Relaxed point defects in Ca5In2Sb6 (Pbam)

Each is one defect in a periodic cell, named by the atoms that it adds and removes. Nearby atoms may have rearranged, and its site needn't be the most stable one. Unless it was free, the lattice is the bulk crystal's, which may come from another functional.

In in place of one Sb atom (Ca30In13Sb35, charge -3, atomic moments summing to 0.4 μB), relaxed in r2SCAN+rVV10:
78
Lattice="-12.0851 0 0 0 0 -13.693 0 -14.2334 0" pbc="T T T"
Ca -11.009 -10.716 -13.689
Ca -4.929 -10.637 -13.675
Ca -1.071 -3.524 -13.668
Sb -10.103 -2.408 -13.676
Sb -1.991 -11.817 -13.63
Sb -10.24 -12.974 -11.413
Sb -5.618 -12.867 -11.412
In -8.047 -11.178 -11.406
In -1.834 -10.025 -11.389
In -11.5 -8.479 -11.414
Sb -4.257 -8.459 -11.406
Sb -7.837 -5.778 -11.411
Sb -0.406 -5.756 -11.417
In -10.127 -4.089 -11.41
In -4.06 -3.049 -11.416
Sb -6.496 -1.388 -11.408
Sb -1.855 -1.264 -11.41
Sb -2.001 -11.827 -9.175
Ca -1.078 -3.513 -9.155
Ca -0.01 -14.229 -9.128
Ca -8.168 -14.031 -9.126
Ca -11.016 -10.73 -9.134
Ca -4.937 -10.638 -9.139
Sb -8.016 -9.542 -9.111
Ca -2.062 -7.352 -9.118
Ca -6.035 -7.127 -9.124
Ca -9.988 -6.879 -9.091
Sb -4.06 -4.708 -9.135
Ca -7.133 -3.599 -9.124
Sb -10.105 -2.409 -9.135
Ca -3.915 -0.196 -9.123
Sb -10.228 -13.002 -6.851
In -1.934 -10.206 -6.869
Sb -11.622 -8.616 -6.865
Sb -0.474 -5.61 -6.861
In -4.029 -3.052 -6.853
Sb -5.605 -12.864 -6.846
In -8.041 -11.198 -6.84
Sb -4.194 -8.445 -6.84
Sb -7.869 -5.792 -6.833
In -10.15 -4.058 -6.845
Sb -6.474 -1.392 -6.841
Sb -1.851 -1.246 -6.849
Ca -8.166 -14.033 -4.563
Sb -1.977 -11.834 -4.565
Ca -11.018 -10.72 -4.575
Ca -4.938 -10.641 -4.567
Sb -8.02 -9.535 -4.563
Ca -2.023 -7.349 -4.575
Ca -6.029 -7.125 -4.564
Ca -10.049 -6.904 -4.569
Sb -4.053 -4.706 -4.569
Ca -7.128 -3.597 -4.564
Ca -1.064 -3.515 -4.564
Sb -10.094 -2.406 -4.556
Ca -3.907 -0.211 -4.563
Ca -12.083 -0.005 -4.564
Sb -10.238 -12.982 -2.283
Sb -5.596 -12.858 -2.289
In -8.035 -11.198 -2.287
In -1.93 -10.213 -2.255
Sb -11.621 -8.608 -2.275
Sb -4.19 -8.449 -2.289
Sb -7.866 -5.789 -2.294
Sb -0.464 -5.635 -2.282
In -10.149 -4.06 -2.276
In -4.033 -3.05 -2.284
Sb -6.471 -1.384 -2.28
Sb -1.844 -1.252 -2.271
Ca -0.007 -14.224 0.001
Ca -8.168 -14.027 -0.003
Sb -8.004 -9.547 -0.012
Ca -2.063 -7.364 -0.008
Ca -6.029 -7.126 -0.001
Ca -9.97 -6.893 -0.032
Sb -4.053 -4.709 -0.005
Ca -7.128 -3.598 -0.006
Ca -3.911 -0.193 0

Sb in place of one Ca atom (Ca29In12Sb37, charge -1), relaxed in r2SCAN+rVV10:
78
Lattice="-12.0851 0 0 0 0 -13.693 0 -14.2334 0" pbc="T T T"
Ca -7.135 -3.585 -13.671
Sb -10.113 -2.405 -13.663
Ca -3.896 -0.225 -13.66
Ca -12.048 -14.172 -13.601
Ca -8.14 -14.043 -13.589
Sb -11.596 -8.508 -11.467
Sb -4.246 -8.445 -11.454
Sb -5.581 -12.844 -11.421
In -8.06 -11.222 -11.371
In -1.94 -10.117 -11.449
Sb -7.889 -5.806 -11.413
Sb -0.456 -5.778 -11.434
In -10.138 -4.082 -11.404
In -4.045 -3.064 -11.435
Sb -6.453 -1.369 -11.354
Sb -1.81 -1.324 -11.405
Sb -10.188 -13.062 -11.287
Sb -4.073 -4.719 -9.154
Ca -1.088 -3.538 -9.155
Ca -3.888 -0.197 -9.153
Ca -0.005 -14.222 -9.104
Ca -8.167 -14.056 -9.053
Sb -1.96 -11.766 -9.145
Ca -10.986 -10.712 -9.135
Ca -4.946 -10.621 -9.145
Sb -8.016 -9.524 -9.122
Ca -2.135 -7.35 -9.149
Ca -6.059 -7.113 -9.129
Ca -9.995 -6.899 -9.125
Ca -7.154 -3.613 -9.118
Sb -10.136 -2.43 -9.114
Sb -5.61 -12.862 -6.882
Sb -0.473 -5.749 -6.859
In -4.044 -3.076 -6.87
Sb -1.826 -1.313 -6.869
Sb -10.281 -12.895 -6.811
In -8.041 -11.168 -6.844
In -1.961 -10.13 -6.843
Sb -11.623 -8.471 -6.78
Sb -4.224 -8.416 -6.843
Sb -7.912 -5.803 -6.822
In -10.145 -4.066 -6.818
Sb -6.452 -1.396 -6.838
Ca -8.101 -14.009 -4.654
Ca -0.037 -14.219 -4.592
Sb -1.982 -11.803 -4.583
Ca -4.958 -10.634 -4.599
Ca -6.078 -7.096 -4.567
Sb -4.098 -4.664 -4.554
Sb -10.097 -2.346 -4.571
Ca -3.906 -0.219 -4.613
Sb -8.044 -9.541 -4.544
Ca -2.135 -7.261 -4.527
Ca -7.156 -3.584 -4.549
Ca -1.111 -3.447 -4.526
Ca -11.006 -10.734 -4.432
Ca -10.051 -6.902 -4.405
Sb -0.465 -5.539 -2.375
Sb -10.148 -13.124 -2.278
Sb -5.501 -12.886 -2.316
In -7.895 -11.262 -2.331
In -2.04 -10.152 -2.301
Sb -4.301 -8.442 -2.296
Sb -7.87 -5.751 -2.271
In -10.152 -4.009 -2.293
In -4.059 -2.997 -2.273
Sb -6.513 -1.343 -2.257
Sb -1.878 -1.167 -2.271
Sb -11.676 -8.652 -2.106
Sb -10.946 -10.946 -0.497
Ca -2.045 -7.32 -0.125
Ca -10.084 -6.817 -0.082
Ca -1.093 -3.492 -0.093
Sb -1.971 -11.804 -0.013
Ca -4.977 -10.653 -0.021
Sb -8.177 -9.638 -0.024
Ca -6.115 -7.138 -0.013
Sb -4.083 -4.716 -0.029

Sb in place of one Ca atom (Ca29In12Sb37, charge -3), relaxed in r2SCAN+rVV10:
78
Lattice="-12.0851 0 0 0 0 -13.693 0 -14.2334 0" pbc="T T T"
Ca -8.109 -14.035 -13.689
Sb -8.188 -9.67 -13.68
Ca -6.128 -7.136 -13.692
Ca -10.223 -6.741 -13.692
Ca -7.128 -3.583 -13.689
Sb -10.082 -2.362 -13.686
Sb -11.565 -8.816 -11.67
Sb -5.545 -12.866 -11.408
In -1.982 -10.152 -11.437
Sb -4.271 -8.44 -11.434
Sb -7.89 -5.763 -11.425
Sb -0.465 -5.54 -11.374
In -10.171 -4.002 -11.395
In -4.009 -3.021 -11.447
Sb -6.453 -1.378 -11.377
Sb -1.851 -1.171 -11.421
Sb -10.1 -13.205 -11.305
In -8.008 -11.287 -11.347
Ca -10.084 -6.923 -9.32
Ca -10.972 -10.77 -9.239
Ca -2.127 -7.273 -9.211
Sb -4.093 -4.681 -9.16
Ca -1.098 -3.464 -9.189
Ca -0.003 -14.221 -9.11
Sb -1.974 -11.788 -9.125
Ca -4.943 -10.619 -9.133
Sb -8.021 -9.532 -9.133
Ca -6.074 -7.1 -9.137
Ca -7.176 -3.617 -9.115
Sb -10.11 -2.395 -9.07
Ca -3.893 -0.195 -9.13
Ca -8.124 -14.066 -9.028
Sb -10.27 -12.894 -6.85
Sb -5.597 -12.851 -6.861
Sb -0.52 -5.748 -6.859
In -4.03 -3.073 -6.857
In -8.036 -11.158 -6.838
In -1.94 -10.116 -6.849
Sb -11.607 -8.453 -6.847
Sb -4.208 -8.402 -6.847
Sb -7.953 -5.866 -6.844
In -10.173 -4.115 -6.829
Sb -6.436 -1.4 -6.831
Sb -1.834 -1.289 -6.848
Ca -8.12 -14.06 -4.651
Ca -0.001 -14.218 -4.582
Sb -1.966 -11.78 -4.57
Ca -4.939 -10.62 -4.568
Ca -6.072 -7.103 -4.555
Sb -4.094 -4.681 -4.555
Ca -7.175 -3.62 -4.564
Sb -10.102 -2.386 -4.596
Ca -3.894 -0.194 -4.577
Ca -10.972 -10.77 -4.459
Sb -8.02 -9.536 -4.539
Ca -2.125 -7.267 -4.496
Ca -1.094 -3.462 -4.505
Ca -10.065 -6.939 -4.367
Sb -10.103 -13.193 -2.383
Sb -5.545 -12.87 -2.313
In -8.005 -11.283 -2.326
In -1.979 -10.145 -2.257
Sb -4.267 -8.433 -2.26
Sb -7.889 -5.765 -2.262
Sb -0.47 -5.538 -2.33
In -10.175 -4.009 -2.286
In -4.012 -3.024 -2.264
Sb -6.458 -1.379 -2.292
Sb -1.858 -1.168 -2.277
Sb -11.556 -8.816 -2.02
Ca -12.001 -14.093 0.001
Sb -2.029 -11.827 -0.002
Sb -10.949 -10.856 -0.004
Ca -4.979 -10.656 -0.007
Ca -1.906 -7.335 -0.005
Sb -4.059 -4.731 -0.008
Ca -1.074 -3.454 -0.006
Ca -3.906 -0.214 -0.004

Sb in place of one Ca atom (Ca29In12Sb37, charge -5), relaxed in r2SCAN+rVV10:
78
Lattice="-12.0851 0 0 0 0 -13.693 0 -14.2334 0" pbc="T T T"
Ca -7.903 -13.997 -13.691
Ca -4.772 -10.463 -13.691
Sb -7.92 -9.555 -13.682
Ca -1.997 -7.307 -13.69
Ca -5.949 -7.11 -13.689
Ca -1.066 -3.552 -13.69
Sb -10.087 -2.443 -13.686
Ca -4.185 -0.248 -13.689
Sb -5.642 -12.516 -11.507
Sb -10.261 -12.908 -11.449
In -1.947 -10.116 -11.391
Sb -11.587 -8.452 -11.4
Sb -4.064 -8.215 -11.354
Sb -8.005 -6.038 -11.438
In -10.141 -4.136 -11.43
In -4.105 -3.146 -11.422
Sb -6.523 -1.713 -11.442
Sb -1.865 -1.325 -11.44
In -8.053 -11.109 -11.302
Sb -0.499 -5.744 -11.305
Ca -8.052 -14.052 -9.317
Ca -4.093 -0.201 -9.338
Sb -2.02 -11.876 -9.193
Ca -4.959 -10.587 -9.224
Sb -10.087 -2.386 -9.197
Ca -0.011 -0.012 -9.155
Ca -10.995 -10.799 -9.066
Ca -6.041 -7.129 -9.098
Sb -4.069 -4.719 -9.069
Ca -7.133 -3.598 -9.138
Sb -8.08 -9.474 -9.023
Ca -1.144 -3.423 -9.035
Ca -2.025 -7.279 -8.899
Ca -10.157 -6.874 -8.939
Sb -10.128 -13.161 -6.855
Sb -5.551 -12.855 -6.856
In -1.994 -10.296 -6.86
Sb -11.705 -8.808 -6.871
Sb -7.894 -5.75 -6.854
In -8.009 -11.279 -6.845
Sb -4.247 -8.493 -6.847
Sb -0.43 -5.397 -6.821
In -10.139 -3.908 -6.834
In -4.106 -2.953 -6.846
Sb -6.55 -1.335 -6.844
Sb -2.006 -1.048 -6.841
Ca -2.024 -7.297 -4.771
Ca -10.154 -6.894 -4.782
Ca -10.993 -10.789 -4.66
Sb -8.075 -9.477 -4.65
Ca -6.04 -7.125 -4.606
Sb -4.069 -4.708 -4.624
Ca -1.142 -3.411 -4.624
Sb -2.021 -11.873 -4.528
Ca -4.961 -10.586 -4.49
Ca -7.141 -3.599 -4.546
Sb -10.089 -2.376 -4.471
Ca -0.009 -0.001 -4.541
Ca -8.051 -14.044 -4.387
Ca -4.087 -0.191 -4.358
In -8.027 -11.117 -2.371
Sb -0.491 -5.751 -2.369
Sb -10.255 -12.895 -2.256
In -1.969 -10.135 -2.307
Sb -11.593 -8.468 -2.33
Sb -4.062 -8.209 -2.33
Sb -7.981 -6.017 -2.28
In -10.141 -4.14 -2.254
In -4.113 -3.118 -2.28
Sb -5.589 -12.498 -2.199
Sb -6.534 -1.694 -2.246
Sb -1.861 -1.311 -2.241
Sb -1.936 -11.791 0
Ca -10.992 -10.682 -0.007
Sb -9.602 -7.259 -0.03
Sb -3.982 -4.782 -0.016
Ca -7.153 -3.73 0.001
Ca -12.082 -0.02 -0.002

Sb in place of one Ca atom (Ca29In12Sb37, charge -2, atomic moments summing to 0.4 μB), loosely relaxed in r2SCAN+rVV10:
78
Lattice="-12.0851 0 0 0 0 -13.693 0 -14.2334 0" pbc="T T T"
Sb -8.158 -9.636 -13.692
Ca -6.111 -7.126 -13.682
Sb -4.064 -4.718 -13.688
Ca -7.132 -3.584 -13.688
Ca -1.069 -3.479 -13.664
Sb -10.091 -2.369 -13.685
Sb -10.94 -10.827 -13.575
Ca -1.982 -7.327 -13.639
Ca -10.151 -6.789 -13.63
Sb -11.598 -8.765 -11.617
Sb -10.158 -13.087 -11.377
Sb -5.55 -12.87 -11.411
In -7.978 -11.248 -11.358
In -1.991 -10.167 -11.421
Sb -4.268 -8.45 -11.423
Sb -7.884 -5.754 -11.417
Sb -0.477 -5.533 -11.359
In -10.175 -4.005 -11.391
In -4.009 -3.025 -11.429
Sb -6.461 -1.374 -11.39
Sb -1.852 -1.175 -11.427
Ca -10.077 -6.907 -9.297
Ca -10.991 -10.747 -9.21
Ca -2.123 -7.282 -9.195
Ca -1.099 -3.455 -9.181
Ca -0.009 -14.22 -9.128
Ca -8.133 -14.043 -9.062
Sb -1.98 -11.802 -9.118
Ca -4.951 -10.626 -9.128
Sb -8.031 -9.525 -9.131
Ca -6.073 -7.101 -9.145
Sb -4.09 -4.684 -9.147
Ca -7.162 -3.604 -9.12
Sb -10.102 -2.383 -9.082
Ca -3.898 -0.202 -9.125
Sb -10.269 -12.909 -6.867
Sb -5.604 -12.851 -6.856
In -1.967 -10.129 -6.85
Sb -11.634 -8.457 -6.86
Sb -4.229 -8.418 -6.851
Sb -7.926 -5.842 -6.851
Sb -0.5 -5.742 -6.856
In -4.021 -3.072 -6.851
In -8.044 -11.163 -6.844
In -10.15 -4.103 -6.845
Sb -6.436 -1.392 -6.843
Sb -1.823 -1.297 -6.847
Ca -12.082 -14.23 -4.587
Ca -8.142 -14.072 -4.643
Sb -1.962 -11.786 -4.57
Ca -4.943 -10.623 -4.565
Sb -8.019 -9.528 -4.556
Ca -6.065 -7.105 -4.552
Sb -4.075 -4.696 -4.554
Ca -7.158 -3.617 -4.571
Sb -10.112 -2.418 -4.583
Ca -3.885 -0.2 -4.574
Ca -10.979 -10.75 -4.508
Ca -2.13 -7.318 -4.525
Ca -1.083 -3.5 -4.519
Ca -10.042 -6.917 -4.439
Sb -10.144 -13.116 -2.391
Sb -5.562 -12.871 -2.31
In -8.013 -11.258 -2.333
In -1.972 -10.154 -2.259
Sb -4.25 -8.44 -2.255
Sb -7.889 -5.775 -2.265
Sb -0.446 -5.666 -2.311
In -10.157 -4.032 -2.268
In -4.021 -3.043 -2.267
Sb -6.457 -1.386 -2.297
Sb -1.825 -1.244 -2.282
Sb -11.564 -8.734 -2.082
Ca -12.022 -14.132 -0.04
Ca -8.122 -14.034 -0.021
Sb -1.999 -11.823 0
Ca -4.975 -10.657 -0.002
Ca -3.895 -0.217 -0.015

Sb in place of one Ca atom (Ca29In12Sb37, charge -6, atomic moments summing to 0.4 μB), relaxed in r2SCAN+rVV10:
78
Lattice="-12.0851 0 0 0 0 -13.693 0 -14.2334 0" pbc="T T T"
Sb -1.954 -11.816 -13.678
Sb -7.937 -9.543 -13.688
Ca -5.954 -7.106 -13.687
Ca -7.165 -3.736 -13.686
Sb -10.083 -2.435 -13.673
Ca 0 -0.024 -13.687
Sb -5.631 -12.496 -11.505
Sb -10.257 -12.916 -11.445
In -1.938 -10.111 -11.398
Sb -11.581 -8.457 -11.412
Sb -4.042 -8.196 -11.364
Sb -8.027 -6.067 -11.444
In -10.149 -4.155 -11.436
In -4.111 -3.137 -11.43
Sb -6.534 -1.712 -11.438
Sb -1.872 -1.315 -11.434
In -8.056 -11.107 -11.311
Sb -0.512 -5.749 -11.314
Ca -8.056 -14.059 -9.313
Ca -4.093 -0.19 -9.335
Sb -2.012 -11.864 -9.185
Ca -4.943 -10.57 -9.223
Ca -7.153 -3.625 -9.157
Sb -10.097 -2.399 -9.199
Ca -0.011 -0.012 -9.151
Ca -10.989 -10.795 -9.064
Ca -6.041 -7.124 -9.102
Sb -4.072 -4.716 -9.078
Sb -8.073 -9.476 -9.026
Ca -1.147 -3.428 -9.04
Ca -2.015 -7.276 -8.888
Ca -10.155 -6.879 -8.936
Sb -10.121 -13.163 -6.857
Sb -5.552 -12.852 -6.859
Sb -6.545 -1.344 -6.854
In -8.007 -11.27 -6.839
In -1.974 -10.281 -6.848
Sb -11.672 -8.817 -6.849
Sb -4.232 -8.479 -6.834
Sb -7.904 -5.763 -6.843
Sb -0.459 -5.385 -6.806
In -10.153 -3.922 -6.833
In -4.101 -2.962 -6.846
Sb -2.01 -1.043 -6.841
Ca -1.972 -7.288 -4.7
Ca -10.205 -6.878 -4.72
Ca -10.963 -10.829 -4.622
Sb -8.074 -9.475 -4.639
Ca -6.039 -7.124 -4.595
Sb -4.069 -4.706 -4.617
Ca -1.153 -3.383 -4.582
Sb -2.02 -11.871 -4.526
Ca -4.951 -10.579 -4.48
Ca -7.148 -3.602 -4.544
Sb -10.076 -2.359 -4.494
Ca -0.007 0 -4.542
Ca -8.028 -14.052 -4.393
Ca -4.094 -0.178 -4.362
In -8.052 -11.125 -2.361
Sb -11.556 -8.642 -2.353
Sb -0.507 -5.596 -2.374
In -1.948 -10.151 -2.286
Sb -4.066 -8.22 -2.323
Sb -7.985 -6.003 -2.28
In -10.166 -4.105 -2.263
In -4.09 -3.103 -2.277
Sb -10.201 -13.007 -2.249
Sb -5.604 -12.494 -2.2
Sb -6.527 -1.707 -2.244
Sb -1.904 -1.211 -2.237
Ca -10.992 -10.721 -0.052
Sb -9.688 -7.286 -0.14
Ca -1.942 -7.294 -0.065
Ca -7.903 -14.016 -0.006
Ca -4.771 -10.456 -0.005
Sb -3.98 -4.78 -0.018
Ca -1.072 -3.53 -0.038
Ca -4.186 -0.229 0.001

Sb in place of one In atom (Ca30In11Sb37, charge -2), loosely relaxed in r2SCAN+rVV10:
78
Lattice="-12.0851 0 0 0 0 -13.693 0 -14.2334 0" pbc="T T T"
Ca -4.96 -10.639 -13.684
Sb -8.028 -9.525 -13.674
Ca -6.038 -7.11 -13.671
Ca -1.102 -3.458 -13.684
Ca -11.011 -10.726 -13.623
Ca -2.08 -7.348 -13.618
Ca -10.021 -6.886 -13.579
Sb -10.219 -13.051 -11.418
Sb -5.618 -12.845 -11.412
In -8.056 -11.205 -11.407
In -1.924 -10.178 -11.407
Sb -11.623 -8.646 -11.41
Sb -4.236 -8.48 -11.408
Sb -7.779 -5.788 -11.405
Sb -0.786 -5.501 -11.423
Sb -10.369 -4.093 -11.418
In -4.039 -3.018 -11.416
Sb -6.499 -1.379 -11.403
Sb -1.895 -1.149 -11.41
Ca -11.004 -10.737 -9.21
Ca -2.06 -7.363 -9.212
Ca -10.027 -6.895 -9.236
Ca -1.097 -3.449 -9.153
Ca -0.01 -14.221 -9.128
Ca -8.174 -14.009 -9.116
Sb -1.986 -11.825 -9.115
Ca -4.958 -10.638 -9.136
Sb -8.026 -9.527 -9.135
Ca -6.032 -7.111 -9.139
Sb -4.066 -4.683 -9.131
Ca -7.144 -3.584 -9.122
Ca -3.931 -0.199 -9.12
Sb -10.111 -2.371 -8.977
In -1.955 -10.155 -6.855
Sb -11.62 -8.483 -6.859
Sb -4.208 -8.435 -6.854
Sb -7.878 -5.81 -6.855
Sb -0.455 -5.749 -6.86
Sb -10.276 -12.897 -6.846
Sb -5.608 -12.835 -6.841
In -8.041 -11.163 -6.848
In -10.128 -4.101 -6.816
In -4.08 -3.041 -6.85
Sb -6.495 -1.353 -6.835
Sb -1.851 -1.289 -6.831
Ca -8.195 -14.01 -4.566
Sb -1.956 -11.793 -4.563
Ca -10.998 -10.692 -4.552
Ca -4.945 -10.623 -4.559
Sb -8.014 -9.526 -4.556
Ca -2.126 -7.339 -4.564
Ca -6.043 -7.112 -4.569
Ca -9.959 -6.9 -4.563
Sb -4.076 -4.697 -4.569
Ca -7.151 -3.594 -4.567
Ca -1.095 -3.525 -4.566
Sb -10.134 -2.434 -4.562
Ca -3.915 -0.197 -4.568
Ca -0.005 0.001 -4.566
Sb -10.265 -12.905 -2.288
Sb -5.604 -12.845 -2.296
In -8.032 -11.167 -2.263
In -1.959 -10.149 -2.27
Sb -11.624 -8.479 -2.261
Sb -4.214 -8.426 -2.27
Sb -7.877 -5.813 -2.276
Sb -0.463 -5.746 -2.283
In -10.13 -4.105 -2.318
In -4.087 -3.038 -2.291
Sb -6.509 -1.359 -2.287
Sb -1.855 -1.284 -2.298
Sb -10.114 -2.383 -0.139
Ca -0.011 -14.221 -0.007
Ca -8.172 -14.012 -0.006
Sb -1.986 -11.819 -0.014
Sb -4.071 -4.682 -0.011
Ca -7.142 -3.588 -0.002
Ca -3.928 -0.194 -0.008

Sb in place of one In atom (Ca30In11Sb37, charge -4), relaxed in r2SCAN+rVV10:
78
Lattice="-12.0851 0 0 0 0 -13.693 0 -14.2334 0" pbc="T T T"
Ca -0.014 -14.216 -13.685
Ca -8.128 -14.021 -13.692
Ca -10.981 -10.825 -13.669
Sb -8.027 -9.53 -13.68
Sb -0.77 -5.415 -11.451
Sb -10.188 -13.077 -11.403
Sb -5.599 -12.82 -11.406
In -8.044 -11.201 -11.409
In -1.93 -10.186 -11.432
Sb -11.613 -8.704 -11.444
Sb -4.219 -8.451 -11.43
Sb -7.81 -5.825 -11.437
Sb -10.31 -4.074 -11.417
In -4.038 -3.02 -11.429
Sb -6.496 -1.373 -11.386
Sb -1.917 -1.125 -11.401
Ca -2.023 -7.346 -9.272
Ca -10.06 -6.902 -9.274
Ca -11.001 -10.735 -9.213
Ca -0.019 -14.216 -9.124
Ca -8.163 -14.022 -9.099
Sb -1.99 -11.806 -9.106
Ca -4.93 -10.599 -9.121
Sb -8.023 -9.52 -9.139
Ca -6.034 -7.116 -9.136
Sb -4.077 -4.689 -9.147
Ca -7.171 -3.61 -9.118
Ca -1.118 -3.45 -9.134
Ca -3.946 -0.184 -9.112
Sb -10.122 -2.376 -8.965
Sb -10.246 -12.932 -6.859
Sb -5.617 -12.827 -6.857
Sb -11.579 -8.477 -6.851
In -4.1 -3.054 -6.852
In -8.031 -11.152 -6.845
In -1.924 -10.12 -6.841
Sb -4.155 -8.368 -6.836
Sb -7.925 -5.852 -6.837
Sb -0.507 -5.761 -6.845
In -10.168 -4.129 -6.786
Sb -6.521 -1.382 -6.84
Sb -1.877 -1.278 -6.837
Ca -0.011 -14.23 -4.583
Ca -8.17 -14.03 -4.576
Sb -1.985 -11.813 -4.581
Ca -4.932 -10.61 -4.567
Sb -8.021 -9.526 -4.551
Sb -4.081 -4.691 -4.56
Ca -7.175 -3.611 -4.565
Sb -10.12 -2.409 -4.565
Ca -3.95 -0.181 -4.582
Ca -10.993 -10.758 -4.522
Ca -6.045 -7.111 -4.539
Ca -1.108 -3.473 -4.501
Ca -2.013 -7.312 -4.404
Ca -10.084 -6.923 -4.405
Sb -10.193 -13.107 -2.286
Sb -5.646 -12.837 -2.306
In -8.102 -11.188 -2.269
In -1.894 -10.179 -2.27
Sb -11.523 -8.809 -2.254
Sb -4.198 -8.443 -2.273
Sb -7.886 -5.8 -2.267
In -10.19 -4.072 -2.299
In -4.044 -3.005 -2.292
Sb -6.497 -1.377 -2.289
Sb -1.922 -1.108 -2.3
Sb -0.54 -5.455 -2.249
Sb -10.082 -2.336 -0.108
Sb -2.02 -11.857 -0.009
Ca -4.946 -10.626 -0.011
Ca -1.908 -7.365 -0.018
Ca -6.022 -7.115 -0.015
Ca -10.162 -6.916 -0.038
Sb -4.049 -4.681 -0.025
Ca -7.138 -3.591 -0.005
Ca -1.13 -3.356 -0.047
Ca -3.971 -0.175 -0.009

Sb in place of one In atom (Ca30In11Sb37, charge -3, atomic moments summing to 0.4 μB), loosely relaxed in r2SCAN+rVV10:
78
Lattice="-12.0851 0 0 0 0 -13.693 0 -14.2334 0" pbc="T T T"
Ca -0.012 -14.224 -13.69
Ca -8.152 -14.023 -13.69
Ca -11.002 -10.782 -13.655
Ca -4.949 -10.633 -13.69
Sb -8.029 -9.534 -13.682
Ca -1.985 -7.348 -13.657
Ca -6.032 -7.115 -13.691
Ca -10.096 -6.905 -13.65
Sb -10.204 -13.07 -11.409
Sb -5.62 -12.839 -11.411
In -8.06 -11.202 -11.406
In -1.922 -10.178 -11.425
Sb -11.606 -8.7 -11.427
Sb -4.225 -8.463 -11.423
Sb -7.792 -5.809 -11.421
Sb -0.777 -5.432 -11.44
Sb -10.333 -4.083 -11.416
In -4.028 -3.026 -11.423
Sb -6.493 -1.381 -11.392
Sb -1.903 -1.14 -11.407
Ca -2.028 -7.352 -9.255
Ca -10.049 -6.901 -9.26
Ca -11.002 -10.741 -9.214
Ca -0.015 -14.219 -9.125
Ca -8.177 -14.025 -9.106
Sb -1.987 -11.814 -9.113
Ca -4.941 -10.618 -9.137
Sb -8.02 -9.523 -9.135
Ca -6.032 -7.113 -9.141
Sb -4.075 -4.686 -9.135
Ca -7.161 -3.6 -9.118
Ca -1.111 -3.445 -9.139
Ca -3.934 -0.189 -9.122
Sb -10.121 -2.372 -8.96
Sb -5.618 -12.833 -6.854
In -1.937 -10.132 -6.85
Sb -11.59 -8.485 -6.851
Sb -0.479 -5.756 -6.856
In -4.086 -3.044 -6.852
Sb -10.269 -12.901 -6.85
In -8.044 -11.153 -6.843
Sb -4.185 -8.405 -6.849
Sb -7.902 -5.835 -6.845
In -10.147 -4.122 -6.801
Sb -6.503 -1.359 -6.835
Sb -1.863 -1.279 -6.833
Ca -0.007 -14.227 -4.576
Ca -8.185 -14.018 -4.573
Sb -1.975 -11.808 -4.581
Ca -4.938 -10.616 -4.563
Ca -6.043 -7.106 -4.551
Sb -4.074 -4.688 -4.563
Ca -7.162 -3.605 -4.565
Sb -10.121 -2.411 -4.575
Ca -3.933 -0.185 -4.581
Ca -10.997 -10.728 -4.515
Sb -8.016 -9.521 -4.548
Ca -2.059 -7.329 -4.484
Ca -10.03 -6.907 -4.48
Ca -1.097 -3.494 -4.528
Sb -10.229 -13.014 -2.286
Sb -5.624 -12.844 -2.301
In -8.062 -11.185 -2.269
In -1.943 -10.191 -2.263
Sb -11.619 -8.647 -2.257
Sb -4.204 -8.437 -2.269
Sb -7.885 -5.801 -2.27
Sb -0.474 -5.588 -2.272
In -10.149 -4.066 -2.312
In -4.062 -3.014 -2.292
Sb -6.504 -1.366 -2.288
Sb -1.891 -1.18 -2.302
Sb -10.098 -2.357 -0.115
Sb -2.008 -11.857 0.001
Sb -4.063 -4.679 -0.025
Ca -7.142 -3.592 0
Ca -1.116 -3.401 -0.032
Ca -3.955 -0.192 -0.004
